Relaxed structures from a DFT study of C on Si's site next to interstitial H in SiC (P63mc); 4H polytype

They can include metastable forms, forms that only their symmetry keeps from distorting, and reference structures, such as a clean host or a free molecule. Many lattices were held, and may come from another functional. Learned potentials proposed many of the starting structures, and made any amorphous part.

A supercell with the defect (49 C, 1 H and 47 Si atoms, charge +1), relaxed in r2SCAN:
97
Lattice="9.2337 5.3311 0 -9.2337 5.3311 0 0 5.3311 10.0772" pbc="T T T"
Si -4.609 2.664 0.001
Si -0.004 5.33 0.005
Si 3.079 5.352 0.013
Si 1.541 7.999 0.013
C -1.51 2.662 1.864
C 1.562 2.669 1.89
C -6.142 5.317 1.903
C -3.099 5.308 1.917
C 0.004 5.323 1.895
C 6.171 5.297 1.852
C 3.089 5.355 1.926
C -4.608 7.993 1.883
C -1.536 7.977 1.881
C 1.556 7.996 1.914
C 4.655 7.972 1.901
C 0.004 10.658 1.889
Si 0.024 1.777 2.51
Si -1.536 4.429 2.517
Si 1.553 4.449 2.527
Si 4.631 4.44 2.516
Si -6.137 7.1 2.515
Si -3.077 7.091 2.52
Si 0.011 7.097 2.516
Si 6.217 7.066 2.468
Si -1.528 9.75 2.507
Si 1.537 9.777 2.522
Si -4.632 4.384 2.552
Si 3.119 7.149 2.556
C 6.375 6.978 4.322
C -1.542 4.424 4.414
C 1.576 4.475 4.42
C -6.123 7.092 4.412
C -3.089 7.058 4.416
C 0.028 7.088 4.414
C -1.514 9.723 4.404
C -4.603 9.781 4.413
C 1.524 9.782 4.421
C 0.058 12.442 4.406
C 3.212 7.273 4.535
C 4.54 9.571 4.534
H 5.481 7.497 4.673
Si 0.007 5.321 5.044
Si -7.659 8.007 5.044
Si -4.605 7.994 5.044
Si -1.532 7.961 5.042
Si 7.763 7.979 5.025
Si -3.031 10.609 5.026
Si -0.005 10.666 5.039
Si -3.095 5.273 5.069
Si 3.12 5.372 5.072
Si 1.506 8.036 5.072
Si 3.027 10.671 5.072
C 4.188 8.243 5.22
C 4.532 8.045 6.713
C -0.009 5.333 6.928
C -4.625 8.003 6.928
C -1.552 7.999 6.927
C 1.511 8.007 6.942
C -6.172 10.662 6.937
C -3.089 10.674 6.911
C -0.013 10.671 6.928
C 3.053 10.685 6.942
C 6.145 10.674 6.932
C -1.553 13.326 6.91
C 1.532 13.338 6.931
Si 6.129 8.896 7.489
Si -4.643 11.567 7.498
Si -1.544 6.225 7.559
Si 1.523 6.223 7.567
Si -6.163 8.887 7.569
Si -3.091 8.894 7.558
Si -0.025 8.898 7.565
Si 3.018 8.925 7.566
Si -1.555 11.555 7.558
Si 1.515 11.572 7.573
Si 4.604 11.565 7.564
Si -0.012 14.223 7.562
C -1.541 6.219 9.446
C 6.137 8.869 9.398
C -4.623 11.573 9.415
C 1.537 6.221 9.459
C -6.152 8.886 9.465
C -3.079 8.889 9.451
C 0.002 8.891 9.45
C 3.082 8.896 9.452
C -1.547 11.543 9.456
C 1.533 11.558 9.466
C 4.615 11.555 9.453
C -0.004 14.214 9.458
Si 6.155 10.646 10.045
Si -1.531 7.999 10.063
Si 1.539 7.999 10.076
Si 4.618 7.999 10.067
Si -6.151 10.665 10.072
Si -3.092 10.661 10.074
Si 9.23 10.661 10.076
Si -1.548 13.319 10.06

A supercell with the defect (49 C, 1 H and 47 Si atoms, charge +1), relaxed in HSE06:
97
Lattice="9.2337 5.3311 0 -9.2337 5.3311 0 0 5.3311 10.0772" pbc="T T T"
Si -4.608 2.664 0.001
Si -0.004 5.33 0.005
Si 3.079 5.353 0.014
Si 1.541 8 0.013
C -1.509 2.663 1.863
C 1.562 2.669 1.89
C -6.142 5.316 1.904
C -3.101 5.308 1.919
C 0.004 5.322 1.896
C 6.171 5.295 1.85
C 3.089 5.356 1.928
C -4.607 7.993 1.884
C -1.536 7.976 1.88
C 1.557 7.997 1.916
C 4.657 7.971 1.901
C 0.004 10.658 1.889
Si 0.025 1.777 2.509
Si -1.537 4.429 2.517
Si 1.553 4.449 2.527
Si 4.631 4.441 2.516
Si -6.137 7.1 2.515
Si -3.077 7.091 2.52
Si 0.011 7.097 2.516
Si 6.22 7.065 2.466
Si -1.528 9.749 2.506
Si 1.537 9.777 2.522
Si -4.633 4.382 2.554
Si 3.12 7.151 2.559
C 6.378 6.975 4.32
C -1.542 4.423 4.414
C 1.577 4.475 4.421
C -6.121 7.092 4.412
C -3.089 7.057 4.416
C 0.029 7.087 4.414
C -1.513 9.72 4.404
C -4.603 9.781 4.413
C 1.524 9.783 4.421
C 0.061 12.442 4.405
C 3.218 7.278 4.539
C 4.538 9.564 4.538
H 5.489 7.492 4.667
Si 0.007 5.32 5.044
Si -7.657 8.007 5.044
Si -4.605 7.994 5.043
Si -1.532 7.959 5.042
Si 7.766 7.977 5.024
Si -3.029 10.607 5.025
Si -0.006 10.666 5.038
Si -3.096 5.271 5.069
Si 3.121 5.375 5.072
Si 1.505 8.037 5.073
Si 3.026 10.671 5.073
C 4.177 8.25 5.225
C 4.529 8.047 6.706
C -0.009 5.334 6.928
C -4.626 8.004 6.928
C -1.553 7.999 6.927
C 1.51 8.007 6.943
C -6.172 10.663 6.938
C -3.09 10.674 6.91
C -0.014 10.672 6.928
C 3.052 10.686 6.943
C 6.144 10.675 6.933
C -1.554 13.326 6.91
C 1.531 13.339 6.931
Si 6.127 8.896 7.487
Si -4.644 11.568 7.497
Si -1.545 6.225 7.559
Si 1.522 6.223 7.568
Si -6.163 8.887 7.569
Si -3.092 8.895 7.558
Si -0.026 8.898 7.565
Si 3.016 8.926 7.566
Si -1.556 11.555 7.558
Si 1.514 11.572 7.574
Si 4.604 11.566 7.564
Si -0.013 14.223 7.562
C -1.541 6.219 9.446
C 6.136 8.868 9.396
C -4.623 11.574 9.414
C 1.537 6.222 9.46
C -6.152 8.886 9.465
C -3.08 8.889 9.451
C 0.002 8.891 9.45
C 3.083 8.896 9.453
C -1.548 11.543 9.456
C 1.532 11.558 9.467
C 4.615 11.555 9.453
C -0.004 14.214 9.458
Si 6.155 10.645 10.043
Si -1.531 7.999 10.062
Si 1.54 7.999 10.075
Si 4.618 8 10.068
Si -6.151 10.665 10.072
Si -3.093 10.661 10.075
Si 9.23 10.661 10.075
Si -1.548 13.32 10.059

A supercell with the defect (49 C, 1 H and 47 Si atoms, charge +1), relaxed in PBEsol:
97
Lattice="9.2337 5.3311 0 -9.2337 5.3311 0 0 5.3311 10.0772" pbc="T T T"
Si -4.609 2.664 0.002
Si -0.004 5.329 0.004
Si 3.079 5.352 0.014
Si 1.542 7.999 0.014
C -1.509 2.663 1.863
C 1.563 2.669 1.889
C -6.141 5.317 1.904
C -3.101 5.308 1.918
C 0.004 5.322 1.895
C 6.171 5.295 1.851
C 3.089 5.356 1.928
C -4.607 7.994 1.884
C -1.536 7.976 1.88
C 1.556 7.996 1.915
C 4.656 7.971 1.902
C 0.004 10.659 1.889
Si 0.024 1.777 2.509
Si -1.537 4.429 2.517
Si 1.552 4.448 2.527
Si 4.63 4.441 2.516
Si -6.137 7.1 2.514
Si -3.077 7.092 2.52
Si 0.011 7.096 2.515
Si 6.218 7.066 2.467
Si -1.528 9.75 2.506
Si 1.537 9.777 2.522
Si -4.633 4.384 2.558
Si 3.119 7.15 2.562
C 6.374 6.978 4.322
C -1.544 4.425 4.413
C 1.577 4.475 4.42
C -6.12 7.092 4.411
C -3.088 7.057 4.416
C 0.03 7.086 4.413
C -1.513 9.721 4.403
C -4.605 9.782 4.413
C 1.526 9.782 4.42
C 0.061 12.442 4.404
C 3.22 7.277 4.538
C 4.54 9.562 4.537
H 5.469 7.504 4.674
Si 0.006 5.319 5.044
Si -7.656 8.008 5.044
Si -4.604 7.996 5.044
Si -1.532 7.959 5.042
Si 7.764 7.979 5.026
Si -3.031 10.608 5.027
Si -0.006 10.666 5.038
Si -3.1 5.272 5.067
Si 3.12 5.377 5.07
Si 1.508 8.034 5.071
Si 3.029 10.67 5.071
C 4.186 8.244 5.221
C 4.532 8.045 6.704
C -0.01 5.333 6.928
C -4.626 8.004 6.928
C -1.553 8 6.927
C 1.513 8.006 6.942
C -6.173 10.663 6.938
C -3.09 10.675 6.912
C -0.012 10.671 6.927
C 3.054 10.685 6.942
C 6.144 10.675 6.933
C -1.554 13.326 6.911
C 1.531 13.339 6.931
Si 6.124 8.894 7.487
Si -4.644 11.572 7.497
Si -1.545 6.225 7.559
Si 1.522 6.223 7.568
Si -6.163 8.888 7.57
Si -3.092 8.895 7.559
Si -0.025 8.898 7.564
Si 3.021 8.924 7.567
Si -1.556 11.555 7.559
Si 1.515 11.572 7.573
Si 4.604 11.566 7.564
Si -0.014 14.223 7.562
C -1.541 6.219 9.446
C 0.003 8.891 9.45
C 6.137 8.868 9.395
C -4.623 11.574 9.414
C 1.537 6.221 9.46
C -6.152 8.886 9.466
C -3.079 8.889 9.452
C 3.084 8.896 9.454
C -1.548 11.542 9.457
C 1.533 11.558 9.466
C 4.615 11.555 9.454
C -0.003 14.214 9.458
Si 6.155 10.644 10.043
Si -1.531 7.999 10.062
Si 1.54 7.999 10.075
Si 4.619 7.999 10.069
Si -6.15 10.666 10.072
Si -3.094 10.661 10.076
Si 9.23 10.661 10.075
Si -1.548 13.32 10.059

A supercell with the defect (49 C, 1 H and 47 Si atoms, charge +1), relaxed in RPBE:
97
Lattice="9.2337 5.3311 0 -9.2337 5.3311 0 0 5.3311 10.0772" pbc="T T T"
Si -4.609 2.664 0.002
Si -0.004 5.33 0.004
Si 3.079 5.352 0.014
Si 1.541 7.999 0.013
C -1.509 2.663 1.863
C 1.563 2.669 1.889
C -6.141 5.317 1.904
C -3.101 5.308 1.918
C 0.004 5.322 1.895
C 6.171 5.295 1.851
C 3.089 5.356 1.928
C -4.607 7.994 1.884
C -1.536 7.976 1.88
C 1.556 7.995 1.915
C 4.656 7.971 1.902
C 0.004 10.659 1.888
Si 0.024 1.777 2.509
Si -1.537 4.429 2.517
Si 1.552 4.448 2.527
Si 4.63 4.441 2.516
Si -6.137 7.101 2.514
Si -3.077 7.092 2.52
Si 0.011 7.096 2.515
Si 6.218 7.066 2.466
Si -1.528 9.75 2.506
Si 1.537 9.777 2.522
Si -4.633 4.385 2.557
Si 3.118 7.149 2.561
C 6.372 6.979 4.323
C -1.544 4.425 4.413
C 1.577 4.475 4.42
C -6.121 7.092 4.411
C -3.088 7.058 4.415
C 0.029 7.086 4.413
C -1.513 9.721 4.403
C -4.605 9.782 4.413
C 1.526 9.782 4.419
C 0.06 12.442 4.404
C 3.216 7.273 4.535
C 4.542 9.567 4.534
H 5.474 7.501 4.675
Si 0.006 5.319 5.044
Si -7.657 8.008 5.044
Si -4.604 7.996 5.043
Si -1.532 7.959 5.042
Si 7.765 7.979 5.026
Si -3.031 10.608 5.027
Si -0.005 10.666 5.038
Si -3.099 5.273 5.067
Si 3.119 5.376 5.07
Si 1.508 8.034 5.07
Si 3.029 10.671 5.071
C 4.187 8.243 5.22
C 4.533 8.044 6.71
C -0.01 5.333 6.928
C -4.626 8.004 6.928
C -1.553 8 6.927
C 1.512 8.006 6.942
C -6.173 10.663 6.938
C -3.09 10.675 6.912
C -0.013 10.671 6.927
C 3.054 10.685 6.942
C 6.144 10.675 6.933
C -1.554 13.326 6.911
C 1.531 13.339 6.931
Si 6.125 8.894 7.489
Si -4.644 11.571 7.499
Si -1.545 6.225 7.559
Si 1.522 6.223 7.568
Si -6.163 8.888 7.57
Si -3.092 8.895 7.559
Si -0.025 8.898 7.564
Si 3.021 8.924 7.567
Si -1.556 11.555 7.559
Si 1.515 11.572 7.573
Si 4.604 11.566 7.564
Si -0.014 14.222 7.562
C -1.541 6.219 9.446
C 0.003 8.891 9.45
C 6.137 8.868 9.396
C -4.623 11.574 9.414
C 1.537 6.221 9.46
C -6.152 8.886 9.465
C -3.08 8.889 9.452
C 3.084 8.896 9.454
C -1.548 11.542 9.457
C 1.533 11.558 9.466
C 4.615 11.555 9.454
C -0.003 14.214 9.458
Si 6.155 10.645 10.043
Si -1.531 7.999 10.061
Si 1.54 7.999 10.075
Si 4.619 7.999 10.069
Si -6.15 10.666 10.072
Si -3.094 10.661 10.076
Si 9.23 10.661 10.075
Si -1.548 13.32 10.059
